Relaxed surfaces of Mg3Pd20Si6 (Fm-3m)

Miller indices refer to the conventional cell with roughly a = 11.9 Å. A slab's termination, or an adsorbate's site, needn't be the most stable one. Unless it was free, the lattice is the bulk crystal's, which may come from another functional.

A (111) slab with CO added as an adsorbate (CMg6OPd40Si12), relaxed in RPBE with the first 40 atoms held:
60
Lattice="8.6698 0 0 -4.3349 7.5083 0 0 0 26.7914" pbc="T T F"
Pd -2.119 3.782 6.06
Pd 2.119 3.782 6.06
Pd 0 7.453 6.06
Pd 1.508 0.871 6.221
Pd 7.161 0.871 6.221
Pd 4.335 5.766 6.221
Si 0 2.723 6.614
Si -1.977 6.147 6.614
Si 1.977 6.147 6.614
Mg 4.335 2.503 7.125
Pd 0 5.006 7.527
Mg 0 0 8.573
Pd 2.941 0.01 8.599
Pd 5.729 0.01 8.599
Pd 1.479 2.542 8.599
Pd 7.191 2.542 8.599
Pd 2.873 4.956 8.599
Pd 5.797 4.956 8.599
Pd 4.335 2.503 9.762
Mg 0 5.006 10.317
Si 2.337 1.349 10.532
Si 6.333 1.349 10.532
Si 4.335 4.81 10.532
Pd 0 1.721 11
Pd -2.844 6.648 11
Pd 2.844 6.648 11
Pd 4.335 0.089 11.307
Pd 2.245 3.71 11.307
Pd 6.425 3.71 11.307
Pd 2.245 1.296 12.984
Pd 6.425 1.296 12.984
Pd 4.335 4.917 12.984
Pd 0 3.284 13.291
Pd -1.491 5.866 13.291
Pd 1.491 5.866 13.291
Si 4.335 0.195 13.759
Si 2.337 3.656 13.759
Si 6.333 3.656 13.759
Mg 0 0 13.974
Pd 4.335 2.503 14.529
Pd 2.859 0.055 15.692
Pd 5.803 0.056 15.706
Pd 1.476 2.466 15.691
Pd 7.188 2.454 15.706
Mg -0.013 5.013 15.736
Pd 2.938 4.997 15.691
Pd 5.717 5.004 15.692
Pd 8.613 0.033 16.779
Mg 4.31 2.517 17.159
Si -2.361 6.369 17.64
Si -0.009 2.318 17.652
Si 2.323 6.357 17.652
Pd 1.506 4.136 18.093
Pd -1.507 4.159 18.121
Pd -0.02 6.734 18.121
Pd 2.087 1.222 18.235
Pd 4.321 5.09 18.235
Pd 6.495 1.256 18.347
C 5.983 1.551 20.202
O 5.731 1.697 21.317

A (111) slab with CO added as an adsorbate (CMg6OPd40Si12), relaxed in RPBE with the first 40 atoms held:
60
Lattice="8.6698 0 0 -4.3349 7.5083 0 0 0 26.7914" pbc="T T F"
Pd -2.119 3.782 6.06
Pd 2.119 3.782 6.06
Pd 0 7.453 6.06
Pd 1.508 0.871 6.221
Pd 7.161 0.871 6.221
Pd 4.335 5.766 6.221
Si 0 2.723 6.614
Si -1.977 6.147 6.614
Si 1.977 6.147 6.614
Mg 4.335 2.503 7.125
Pd 0 5.006 7.527
Mg 0 0 8.573
Pd 2.941 0.01 8.599
Pd 5.729 0.01 8.599
Pd 1.479 2.542 8.599
Pd 7.191 2.542 8.599
Pd 2.873 4.956 8.599
Pd 5.797 4.956 8.599
Pd 4.335 2.503 9.762
Mg 0 5.006 10.317
Si 2.337 1.349 10.532
Si 6.333 1.349 10.532
Si 4.335 4.81 10.532
Pd 0 1.721 11
Pd -2.844 6.648 11
Pd 2.844 6.648 11
Pd 4.335 0.089 11.307
Pd 2.245 3.71 11.307
Pd 6.425 3.71 11.307
Pd 2.245 1.296 12.984
Pd 6.425 1.296 12.984
Pd 4.335 4.917 12.984
Pd 0 3.284 13.291
Pd -1.491 5.866 13.291
Pd 1.491 5.866 13.291
Si 4.335 0.195 13.759
Si 2.337 3.656 13.759
Si 6.333 3.656 13.759
Mg 0 0 13.974
Pd 4.335 2.503 14.529
Pd 7.245 2.416 15.643
Pd 2.844 0.004 15.705
Pd 5.76 0.072 15.729
Pd 1.497 2.438 15.679
Mg -0.017 4.998 15.743
Pd 2.926 5.001 15.698
Pd 5.71 4.957 15.716
Pd 4.267 7.505 16.784
Mg 4.256 2.456 17.157
Si -0.01 2.301 17.603
Si -2.37 6.284 17.67
Si 2.286 6.36 17.665
Pd 1.46 4.111 18.092
Pd -0.051 6.718 18.144
Pd 2.053 1.173 18.24
Pd 4.264 5.062 18.242
Pd 6.508 1.248 18.343
Pd -1.669 3.997 18.332
C 6.154 2.648 19.797
O 5.856 2.84 20.91

A (111) slab with CO added as an adsorbate (CMg6OPd40Si12), relaxed in RPBE with the first 40 atoms held:
60
Lattice="8.6698 0 0 -4.3349 7.5083 0 0 0 26.7914" pbc="T T F"
Pd -2.119 3.782 6.06
Pd 2.119 3.782 6.06
Pd 0 7.453 6.06
Pd 1.508 0.871 6.221
Pd 7.161 0.871 6.221
Pd 4.335 5.766 6.221
Si 0 2.723 6.614
Si -1.977 6.147 6.614
Si 1.977 6.147 6.614
Mg 4.335 2.503 7.125
Pd 0 5.006 7.527
Mg 0 0 8.573
Pd 2.941 0.01 8.599
Pd 5.729 0.01 8.599
Pd 1.479 2.542 8.599
Pd 7.191 2.542 8.599
Pd 2.873 4.956 8.599
Pd 5.797 4.956 8.599
Pd 4.335 2.503 9.762
Mg 0 5.006 10.317
Si 2.337 1.349 10.532
Si 6.333 1.349 10.532
Si 4.335 4.81 10.532
Pd 0 1.721 11
Pd -2.844 6.648 11
Pd 2.844 6.648 11
Pd 4.335 0.089 11.307
Pd 2.245 3.71 11.307
Pd 6.425 3.71 11.307
Pd 2.245 1.296 12.984
Pd 6.425 1.296 12.984
Pd 4.335 4.917 12.984
Pd 0 3.284 13.291
Pd -1.491 5.866 13.291
Pd 1.491 5.866 13.291
Si 4.335 0.195 13.759
Si 2.337 3.656 13.759
Si 6.333 3.656 13.759
Mg 0 0 13.974
Pd 4.335 2.503 14.529
Pd 2.889 0.048 15.72
Pd 5.782 0.049 15.72
Pd 1.488 2.477 15.72
Pd 7.184 2.476 15.72
Mg 0.001 5.005 15.679
Pd 2.934 4.982 15.719
Pd 5.737 4.981 15.72
Pd -4.332 7.507 16.726
Mg 4.34 2.502 17.173
Si 0.002 2.25 17.647
Si -2.383 6.382 17.648
Si 2.388 6.382 17.647
Pd 2.124 1.224 18.24
Pd 6.551 1.223 18.241
Pd 4.336 5.058 18.24
Pd -1.429 4.179 18.254
Pd 1.431 4.179 18.254
Pd 0.002 6.656 18.254
C 0.005 5.003 19.623
O 0.006 5.004 20.804
